Relaxed structures from a DFT study of H2 adsorbed on Mo(110) precovered with 6.2 Br per nm²

They can include metastable forms and reference structures, such as a clean host or a free molecule. Learned potentials proposed many of the starting structures, and made any amorphous part.

A slab (Br7H2Mo64), relaxed in rev-vdW-DF2 with the first 32 atoms held:
73
Lattice="10.9074 0 0 -3.6358 10.2836 0 0 0 25" pbc="T T F"
Mo 0 0 6
Mo 2.727 0 6
Mo 5.454 0 6
Mo 8.181 0 6
Mo -0.909 2.571 6
Mo 1.818 2.571 6
Mo 4.545 2.571 6
Mo 7.272 2.571 6
Mo -1.818 5.142 6
Mo 0.909 5.142 6
Mo 3.636 5.142 6
Mo 6.363 5.142 6
Mo -2.727 7.713 6
Mo 0 7.713 6
Mo 2.727 7.713 6
Mo 5.454 7.713 6
Mo 0.909 1.285 8.226
Mo 3.636 1.285 8.226
Mo 6.363 1.285 8.226
Mo 9.089 1.285 8.226
Mo 0 3.856 8.226
Mo 2.727 3.856 8.226
Mo 5.454 3.856 8.226
Mo 8.181 3.856 8.226
Mo -0.909 6.427 8.226
Mo 1.818 6.427 8.226
Mo 4.545 6.427 8.226
Mo 7.272 6.427 8.226
Mo -1.818 8.998 8.226
Mo 0.909 8.998 8.226
Mo 3.636 8.998 8.226
Mo 6.363 8.998 8.226
Mo 8.164 0.011 10.416
Mo 5.441 0.005 10.457
Mo 1.823 2.568 10.48
Mo 4.544 2.571 10.489
Mo 7.262 2.582 10.456
Mo 9.998 2.562 10.451
Mo 3.64 5.138 10.48
Mo 6.378 5.133 10.451
Mo 9.087 5.143 10.475
Mo 0.889 5.156 10.451
Mo -0.002 7.715 10.475
Mo 2.736 7.716 10.451
Mo 5.467 7.704 10.476
Mo 8.171 7.72 10.459
Mo -3.623 10.274 10.475
Mo -0.896 10.272 10.451
Mo -0.942 6.451 12.548
Mo 6.28 9.057 12.54
Mo 6.434 1.234 12.602
Mo 0.973 1.255 12.581
Mo 8.203 3.825 12.558
Mo 2.659 3.904 12.567
Mo 4.595 6.377 12.581
Mo 0.946 8.987 12.558
Mo 3.609 1.281 12.745
Mo 9.106 1.321 12.651
Mo -0.007 3.84 12.737
Mo 5.449 3.883 12.745
Mo 1.832 6.44 12.737
Mo 7.256 6.415 12.74
Mo -1.812 9.017 12.74
Mo 3.608 8.97 12.652
H 6.863 0.909 14.444
H 6.178 1.419 14.491
Br 7.408 8.259 14.75
Br -0.295 1.962 14.785
Br 3.744 3.137 14.788
Br 7.16 4.591 14.811
Br 0.17 5.664 14.773
Br 3.506 7.335 14.786
Br -0.123 9.716 14.811

A slab (Br7H2Mo64), relaxed in rev-vdW-DF2 with the first 32 atoms held:
73
Lattice="10.9074 0 0 -3.6358 10.2836 0 0 0 25" pbc="T T F"
Mo 0 0 6
Mo 2.727 0 6
Mo 5.454 0 6
Mo 8.181 0 6
Mo -0.909 2.571 6
Mo 1.818 2.571 6
Mo 4.545 2.571 6
Mo 7.272 2.571 6
Mo -1.818 5.142 6
Mo 0.909 5.142 6
Mo 3.636 5.142 6
Mo 6.363 5.142 6
Mo -2.727 7.713 6
Mo 0 7.713 6
Mo 2.727 7.713 6
Mo 5.454 7.713 6
Mo 0.909 1.285 8.226
Mo 3.636 1.285 8.226
Mo 6.363 1.285 8.226
Mo 9.089 1.285 8.226
Mo 0 3.856 8.226
Mo 2.727 3.856 8.226
Mo 5.454 3.856 8.226
Mo 8.181 3.856 8.226
Mo -0.909 6.427 8.226
Mo 1.818 6.427 8.226
Mo 4.545 6.427 8.226
Mo 7.272 6.427 8.226
Mo -1.818 8.998 8.226
Mo 0.909 8.998 8.226
Mo 3.636 8.998 8.226
Mo 6.363 8.998 8.226
Mo 7.288 2.559 10.416
Mo 0.001 0 10.489
Mo 2.722 0.002 10.48
Mo 5.454 0.009 10.451
Mo -0.896 2.565 10.456
Mo 1.805 2.582 10.451
Mo 4.532 2.581 10.476
Mo 0.911 5.14 10.475
Mo 3.645 5.135 10.459
Mo 9.081 5.138 10.451
Mo 6.349 5.151 10.475
Mo 0.019 7.699 10.451
Mo 2.729 7.712 10.475
Mo 5.439 7.721 10.451
Mo 8.177 7.716 10.481
Mo 4.554 10.273 10.457
Mo 5.537 3.798 12.541
Mo 1.851 6.404 12.548
Mo 3.571 1.316 12.581
Mo 9.017 1.335 12.601
Mo -0.037 3.867 12.558
Mo 7.221 6.477 12.581
Mo -1.75 8.95 12.567
Mo 3.613 9.029 12.557
Mo 6.345 1.25 12.652
Mo 0.935 1.29 12.745
Mo 2.721 3.837 12.74
Mo 8.209 3.884 12.651
Mo -0.923 6.415 12.737
Mo 4.561 6.439 12.74
Mo 0.916 9.015 12.737
Mo 6.367 8.971 12.745
H 8.555 1.623 14.442
H 9.27 1.156 14.492
Br 4.409 4.596 14.749
Br 4.838 0.609 14.785
Br 1.032 3.139 14.812
Br 8.311 5.518 14.785
Br 0.739 7.19 14.773
Br 4.656 8.265 14.811
Br -2.836 9.718 14.787

A slab (Br7H2Mo64), relaxed in rev-vdW-DF2 with the first 32 atoms held:
73
Lattice="10.9074 0 0 -3.6358 10.2836 0 0 0 25" pbc="T T F"
Mo 0 0 6
Mo 2.727 0 6
Mo 5.454 0 6
Mo 8.181 0 6
Mo -0.909 2.571 6
Mo 1.818 2.571 6
Mo 4.545 2.571 6
Mo 7.272 2.571 6
Mo -1.818 5.142 6
Mo 0.909 5.142 6
Mo 3.636 5.142 6
Mo 6.363 5.142 6
Mo -2.727 7.713 6
Mo 0 7.713 6
Mo 2.727 7.713 6
Mo 5.454 7.713 6
Mo 0.909 1.285 8.226
Mo 3.636 1.285 8.226
Mo 6.363 1.285 8.226
Mo 9.089 1.285 8.226
Mo 0 3.856 8.226
Mo 2.727 3.856 8.226
Mo 5.454 3.856 8.226
Mo 8.181 3.856 8.226
Mo -0.909 6.427 8.226
Mo 1.818 6.427 8.226
Mo 4.545 6.427 8.226
Mo 7.272 6.427 8.226
Mo -1.818 8.998 8.226
Mo 0.909 8.998 8.226
Mo 3.636 8.998 8.226
Mo 6.363 8.998 8.226
Mo 1.835 2.559 10.418
Mo 7.248 2.579 10.426
Mo 6.365 5.16 10.437
Mo 5.474 7.704 10.446
Mo -0.907 10.273 10.45
Mo 0.002 0.009 10.456
Mo 5.457 0.007 10.496
Mo 8.178 0.006 10.49
Mo 4.546 2.568 10.456
Mo 9.996 2.57 10.485
Mo 0.906 5.139 10.488
Mo 3.633 5.137 10.476
Mo 9.086 5.133 10.456
Mo -2.724 7.715 10.47
Mo -0.017 7.72 10.45
Mo 2.726 7.712 10.471
Mo 8.968 1.342 12.576
Mo 3.539 1.357 12.573
Mo 0.107 3.799 12.572
Mo 5.536 3.815 12.551
Mo 7.281 6.415 12.558
Mo 1.763 6.488 12.579
Mo 3.695 8.925 12.564
Mo -1.831 9.015 12.564
Mo 0.934 1.255 12.659
Mo 2.718 3.894 12.704
Mo 8.161 3.889 12.653
Mo -0.916 6.425 12.729
Mo 4.535 6.423 12.727
Mo 0.924 8.979 12.734
Mo 6.377 9.004 12.729
Mo 6.356 1.258 12.766
Br 10.282 0.608 14.739
Br 4.746 2.487 14.714
Br -1.201 4.533 14.74
Br 2.832 5.632 14.795
Br 6.204 7.198 14.791
Br -0.762 8.228 14.795
Br 2.658 9.674 14.802
H 1.623 2.625 16.331
H 1.712 2.64 17.078

A slab (Br7H2Mo64), relaxed in rev-vdW-DF2 with the first 32 atoms held:
73
Lattice="10.9074 0 0 -3.6358 10.2836 0 0 0 25" pbc="T T F"
Mo 0 0 6
Mo 2.727 0 6
Mo 5.454 0 6
Mo 8.181 0 6
Mo -0.909 2.571 6
Mo 1.818 2.571 6
Mo 4.545 2.571 6
Mo 7.272 2.571 6
Mo -1.818 5.142 6
Mo 0.909 5.142 6
Mo 3.636 5.142 6
Mo 6.363 5.142 6
Mo -2.727 7.713 6
Mo 0 7.713 6
Mo 2.727 7.713 6
Mo 5.454 7.713 6
Mo 0.909 1.285 8.226
Mo 3.636 1.285 8.226
Mo 6.363 1.285 8.226
Mo 9.089 1.285 8.226
Mo 0 3.856 8.226
Mo 2.727 3.856 8.226
Mo 5.454 3.856 8.226
Mo 8.181 3.856 8.226
Mo -0.909 6.427 8.226
Mo 1.818 6.427 8.226
Mo 4.545 6.427 8.226
Mo 7.272 6.427 8.226
Mo -1.818 8.998 8.226
Mo 0.909 8.998 8.226
Mo 3.636 8.998 8.226
Mo 6.363 8.998 8.226
Mo 1.84 2.562 10.424
Mo 7.253 2.582 10.419
Mo 6.363 5.155 10.445
Mo -0.019 7.72 10.448
Mo -0.911 10.266 10.438
Mo 0.003 0.009 10.456
Mo 5.457 0.006 10.481
Mo 8.181 0.005 10.49
Mo -0.908 2.571 10.485
Mo 4.544 2.572 10.454
Mo 0.912 5.136 10.491
Mo 3.632 5.135 10.493
Mo 9.087 5.133 10.456
Mo 2.727 7.713 10.471
Mo 5.47 7.705 10.45
Mo 8.179 7.712 10.47
Mo 3.548 1.328 12.549
Mo 8.977 1.344 12.573
Mo 0.121 3.799 12.575
Mo 5.55 3.795 12.562
Mo 7.285 6.412 12.563
Mo 1.762 6.496 12.568
Mo 3.688 8.937 12.576
Mo -1.829 9.011 12.559
Mo 0.929 1.254 12.654
Mo 6.364 1.253 12.721
Mo 8.158 3.888 12.658
Mo -0.922 6.423 12.729
Mo 4.531 6.444 12.732
Mo 0.92 8.995 12.728
Mo 6.372 9.001 12.729
Mo 2.737 3.883 12.76
Br 10.287 0.608 14.74
Br 4.418 2.627 14.706
Br -1.196 4.53 14.74
Br 2.799 5.727 14.806
Br 6.213 7.198 14.794
Br -0.753 8.227 14.792
Br 2.632 9.775 14.8
H 1.557 3.179 16.879
H 1.351 2.459 16.951

A slab (Br7H2Mo64), relaxed in rev-vdW-DF2 with the first 32 atoms held:
73
Lattice="10.9074 0 0 -3.6358 10.2836 0 0 0 25" pbc="T T F"
Mo 0 0 6
Mo 2.727 0 6
Mo 5.454 0 6
Mo 8.181 0 6
Mo -0.909 2.571 6
Mo 1.818 2.571 6
Mo 4.545 2.571 6
Mo 7.272 2.571 6
Mo -1.818 5.142 6
Mo 0.909 5.142 6
Mo 3.636 5.142 6
Mo 6.363 5.142 6
Mo -2.727 7.713 6
Mo 0 7.713 6
Mo 2.727 7.713 6
Mo 5.454 7.713 6
Mo 0.909 1.285 8.226
Mo 3.636 1.285 8.226
Mo 6.363 1.285 8.226
Mo 9.089 1.285 8.226
Mo 0 3.856 8.226
Mo 2.727 3.856 8.226
Mo 5.454 3.856 8.226
Mo 8.181 3.856 8.226
Mo -0.909 6.427 8.226
Mo 1.818 6.427 8.226
Mo 4.545 6.427 8.226
Mo 7.272 6.427 8.226
Mo -1.818 8.998 8.226
Mo 0.909 8.998 8.226
Mo 3.636 8.998 8.226
Mo 6.363 8.998 8.226
Mo 8.167 0.01 10.408
Mo 5.45 0.015 10.47
Mo -0.905 2.561 10.451
Mo 1.821 2.57 10.482
Mo 4.532 2.58 10.471
Mo 7.257 2.569 10.471
Mo 3.638 5.139 10.482
Mo 6.379 5.133 10.453
Mo 9.088 5.14 10.474
Mo 0.895 5.152 10.452
Mo 0.001 7.715 10.474
Mo 2.737 7.713 10.451
Mo 5.463 7.706 10.479
Mo 8.169 7.721 10.454
Mo -3.626 10.277 10.48
Mo -0.895 10.272 10.453
Mo -0.95 6.458 12.547
Mo 6.275 9.061 12.54
Mo 6.437 1.233 12.563
Mo 0.972 1.258 12.572
Mo 8.206 3.821 12.564
Mo 2.672 3.896 12.572
Mo 4.592 6.378 12.572
Mo 0.951 8.988 12.565
Mo 3.63 1.287 12.745
Mo 9.084 1.327 12.659
Mo -0.005 3.846 12.737
Mo 5.452 3.862 12.747
Mo 1.827 6.437 12.738
Mo 7.268 6.424 12.737
Mo -1.814 9.005 12.737
Mo 3.596 8.991 12.658
Br -0.301 1.962 14.777
Br 3.787 3.107 14.785
Br 7.149 4.602 14.803
Br 0.171 5.665 14.769
Br 3.504 7.346 14.776
Br 7.393 8.271 14.752
Br -0.137 9.724 14.804
H 6.926 0.939 16.212
H 6.454 1.199 16.738

A slab (Br7H2Mo64), relaxed in rev-vdW-DF2 with the first 32 atoms held:
73
Lattice="10.9074 0 0 -3.6358 10.2836 0 0 0 25" pbc="T T F"
Mo 0 0 6
Mo 2.727 0 6
Mo 5.454 0 6
Mo 8.181 0 6
Mo -0.909 2.571 6
Mo 1.818 2.571 6
Mo 4.545 2.571 6
Mo 7.272 2.571 6
Mo -1.818 5.142 6
Mo 0.909 5.142 6
Mo 3.636 5.142 6
Mo 6.363 5.142 6
Mo -2.727 7.713 6
Mo 0 7.713 6
Mo 2.727 7.713 6
Mo 5.454 7.713 6
Mo 0.909 1.285 8.226
Mo 3.636 1.285 8.226
Mo 6.363 1.285 8.226
Mo 9.089 1.285 8.226
Mo 0 3.856 8.226
Mo 2.727 3.856 8.226
Mo 5.454 3.856 8.226
Mo 8.181 3.856 8.226
Mo -0.909 6.427 8.226
Mo 1.818 6.427 8.226
Mo 4.545 6.427 8.226
Mo 7.272 6.427 8.226
Mo -1.818 8.998 8.226
Mo 0.909 8.998 8.226
Mo 3.636 8.998 8.226
Mo 6.363 8.998 8.226
Mo 10.892 0.011 10.411
Mo 1.821 2.561 10.449
Mo 5.464 7.714 10.449
Mo 8.177 0.017 10.476
Mo 4.547 2.571 10.48
Mo 7.262 2.578 10.478
Mo 9.981 2.568 10.476
Mo -1.801 5.133 10.451
Mo 0.906 5.139 10.475
Mo 6.363 5.14 10.48
Mo 3.62 5.153 10.452
Mo -2.715 7.705 10.478
Mo -0.011 7.721 10.455
Mo 2.728 7.716 10.475
Mo -0.897 10.275 10.478
Mo 1.832 10.271 10.451
Mo 1.777 6.456 12.546
Mo -1.906 9.061 12.54
Mo 9.168 1.229 12.585
Mo 0.914 1.326 12.649
Mo 3.701 1.257 12.573
Mo 0.023 3.822 12.563
Mo 5.393 3.9 12.571
Mo 7.32 6.376 12.573
Mo 3.676 8.988 12.563
Mo 6.326 8.98 12.649
Mo 6.345 1.286 12.737
Mo 2.721 3.846 12.738
Mo 8.174 3.873 12.737
Mo -0.916 6.423 12.737
Mo 4.553 6.437 12.738
Mo 0.911 9.006 12.737
Br 2.426 1.96 14.776
Br 6.511 3.109 14.78
Br -1.031 4.595 14.805
Br 2.896 5.665 14.769
Br 6.233 7.343 14.777
Br -0.786 8.268 14.753
Br 2.596 9.724 14.805
H 9.628 0.889 15.23
H 9.103 1.274 15.625

A slab (Br7Mo64), relaxed in rev-vdW-DF2 with the first 32 atoms held:
71
Lattice="10.9074 0 0 -3.6358 10.2836 0 0 0 25" pbc="T T F"
Mo 0 0 6
Mo 2.727 0 6
Mo 5.454 0 6
Mo 8.181 0 6
Mo -0.909 2.571 6
Mo 1.818 2.571 6
Mo 4.545 2.571 6
Mo 7.272 2.571 6
Mo -1.818 5.142 6
Mo 0.909 5.142 6
Mo 3.636 5.142 6
Mo 6.363 5.142 6
Mo -2.727 7.713 6
Mo 0 7.713 6
Mo 2.727 7.713 6
Mo 5.454 7.713 6
Mo 0.909 1.285 8.226
Mo 3.636 1.285 8.226
Mo 6.363 1.285 8.226
Mo 9.089 1.285 8.226
Mo 0 3.856 8.226
Mo 2.727 3.856 8.226
Mo 5.454 3.856 8.226
Mo 8.181 3.856 8.226
Mo -0.909 6.427 8.226
Mo 1.818 6.427 8.226
Mo 4.545 6.427 8.226
Mo 7.272 6.427 8.226
Mo -1.818 8.998 8.226
Mo 0.909 8.998 8.226
Mo 3.636 8.998 8.226
Mo 6.363 8.998 8.226
Mo 8.166 0.01 10.408
Mo 5.45 0.015 10.471
Mo -0.905 2.56 10.451
Mo 1.821 2.57 10.482
Mo 4.531 2.581 10.471
Mo 7.256 2.57 10.471
Mo 3.637 5.139 10.482
Mo 6.379 5.131 10.451
Mo 9.088 5.139 10.474
Mo 0.894 5.152 10.451
Mo 0.002 7.715 10.474
Mo 2.738 7.713 10.451
Mo 5.463 7.706 10.481
Mo 8.169 7.721 10.454
Mo -3.626 10.277 10.48
Mo -0.894 10.272 10.451
Mo -0.95 6.456 12.546
Mo 6.271 9.063 12.541
Mo 6.435 1.233 12.561
Mo 0.975 1.256 12.572
Mo 8.203 3.821 12.562
Mo 2.667 3.898 12.571
Mo 4.594 6.375 12.572
Mo 0.949 8.988 12.562
Mo 3.63 1.289 12.743
Mo 9.081 1.324 12.659
Mo -0.004 3.846 12.738
Mo 5.449 3.861 12.743
Mo 1.826 6.435 12.738
Mo 7.267 6.421 12.738
Mo -1.814 9.005 12.737
Mo 3.597 8.993 12.66
Br -0.3 1.961 14.773
Br 3.78 3.112 14.783
Br 7.144 4.597 14.803
Br 0.169 5.665 14.768
Br 3.506 7.34 14.774
Br 7.396 8.268 14.751
Br -0.134 9.728 14.803
